Relaxed structures from a DFT study of P on Si's site next to Zr on Si's site in SiO2 (P3221)

They can include metastable forms, forms that only their symmetry keeps from distorting, and reference structures, such as a clean host or a free molecule. Many lattices were held, and may come from another functional. Learned potentials proposed many of the starting structures, and made any amorphous part.

A supercell with the defect (96 O, 1 P, 46 Si and 1 Zr atoms, charge +1), relaxed in r2SCAN:
144
Lattice="-12.2981 4.2602 0 -2.4596 -12.7805 0 7.3788 4.2602 10.8321" pbc="T T T"
Si -6.065 -10.502 0.006
Si -8.426 -6.286 0.03
Zr -13.338 -6.08 0.026
Si -11.009 -2.071 0.015
Si -1.193 -1.994 0
O -2.148 -6.034 0.548
O -6.947 -6.019 0.607
O -4.622 -1.785 0.638
O -12.018 2.531 0.607
O -7.087 2.501 0.63
O -4.602 -10.299 0.658
O -11.583 -5.79 0.748
O -9.562 -1.795 0.67
O -9.575 1.793 1.097
O -4.54 -6.745 1.213
O -12.02 -2.595 1.16
O -7.08 -2.498 1.154
O -2.169 -2.492 1.187
O -4.618 1.807 1.174
O -9.303 -6.856 1.278
O -2.203 -11.054 1.38
Si -1.196 -6.567 1.746
Si -6.016 -6.533 1.828
Si -8.529 -2.27 1.821
Si -3.644 -2.296 1.819
Si -11.032 2.007 1.772
Si -6.076 2.026 1.816
Si -3.708 -10.806 1.91
Si -10.749 -6.537 1.918
O -1.745 -7.977 2.349
O -11.528 -7.894 2.34
O -6.558 -7.922 2.442
O 0.748 -3.644 2.398
O -6.593 0.638 2.448
O -9.017 -3.663 2.475
O -4.149 -3.69 2.459
O -1.816 0.589 2.486
O -1.114 -5.448 2.917
O 1.355 -1.125 2.921
O -6.009 -5.435 3.019
O -3.629 -1.21 3.019
O -8.451 -1.14 2.978
O -6.031 3.164 2.963
O -3.669 -9.663 3.056
O -10.696 -5.559 3.195
Si -10.008 4.298 3.534
Si -7.515 -8.503 3.611
Si -2.65 -8.527 3.586
Si -5.084 -4.272 3.645
Si -0.177 -4.296 3.559
Si -7.515 0.009 3.621
Si -9.868 -4.271 3.705
Si -2.711 -0.054 3.661
O -3.506 -7.301 4.183
O -1.101 -3.15 4.227
O 1.368 1.193 4.171
O -8.404 -7.323 4.264
O -10.882 -3.162 4.281
O -6.015 -3.118 4.282
O -3.642 1.086 4.312
O -8.447 1.162 4.255
O 0.772 -4.913 4.71
O -9.079 3.691 4.7
O -1.701 -9.119 4.756
O -4.165 -4.862 4.847
O -1.737 -0.662 4.802
O -6.561 -0.606 4.777
O -4.134 3.633 4.777
O -8.881 -4.783 4.88
Si -3.57 -6.254 5.401
Si 1.318 -6.261 5.401
Si -6.08 -1.993 5.439
Si -1.14 -2.036 5.397
Si -3.647 2.244 5.439
Si -8.527 2.335 5.367
Si 1.29 2.266 5.379
Si -8.477 -6.236 5.458
O 0.317 -1.769 6.025
O -9.528 -1.715 6.044
O 2.743 2.491 6.038
O -7.058 2.678 5.95
O -7.017 -6.069 6.138
O -2.126 -5.997 6.063
O -4.617 -1.818 6.125
O -2.184 2.446 6.082
O 0.286 1.714 6.523
O -4.54 -6.879 6.551
O 0.332 -6.756 6.582
O -2.118 -2.563 6.587
O -7.082 -2.45 6.623
O 2.797 -2.419 6.562
O -4.659 1.791 6.614
O -7.071 6.051 6.576
Si -6.147 2.091 7.147
Si -5.984 -6.664 7.201
Si -1.124 -6.521 7.223
Si -3.558 -2.304 7.225
Si -8.56 -2.22 7.233
Si 1.329 -2.23 7.205
Si -1.153 1.936 7.217
Si 3.754 2.01 7.203
O -6.837 0.726 7.651
O -1.665 -7.909 7.844
O -4.034 -3.792 7.826
O 0.818 -3.628 7.836
O 3.229 -7.868 7.875
O -1.673 0.547 7.873
O 3.255 0.627 7.866
O -4.084 4.814 7.934
O -5.798 -5.502 8.379
O -1.054 -5.404 8.393
O 3.771 -5.369 8.417
O 1.362 -1.111 8.374
O -6.073 3.14 8.375
O -1.049 3.062 8.38
O 3.799 3.146 8.354
O -3.507 -1.271 8.467
P -4.947 -4.362 8.93
Si 4.598 -4.068 8.903
Si 2.272 -8.503 9.017
Si -0.103 -4.251 9.011
Si 2.283 0.045 9.024
Si -0.135 4.234 9
Si -2.571 -0.068 9.071
Si -5.099 4.223 9.061
O -5.863 -3.277 9.447
O 3.634 -2.95 9.549
O 1.331 1.21 9.61
O -1.1 5.392 9.614
O 1.344 -7.364 9.676
O -1.049 -3.116 9.666
O -3.533 1.071 9.68
O -6.009 5.402 9.675
O -4.068 -4.883 10.083
O -6.65 -0.223 10.06
O 0.834 -4.85 10.182
O -1.635 -0.653 10.249
O -4.189 3.566 10.218
O 5.666 3.641 10.174
O 0.778 3.685 10.215
O 3.178 -0.512 10.258
Si 3.724 -1.927 10.811
Si 1.293 2.279 10.824
Si -1.135 6.468 10.805
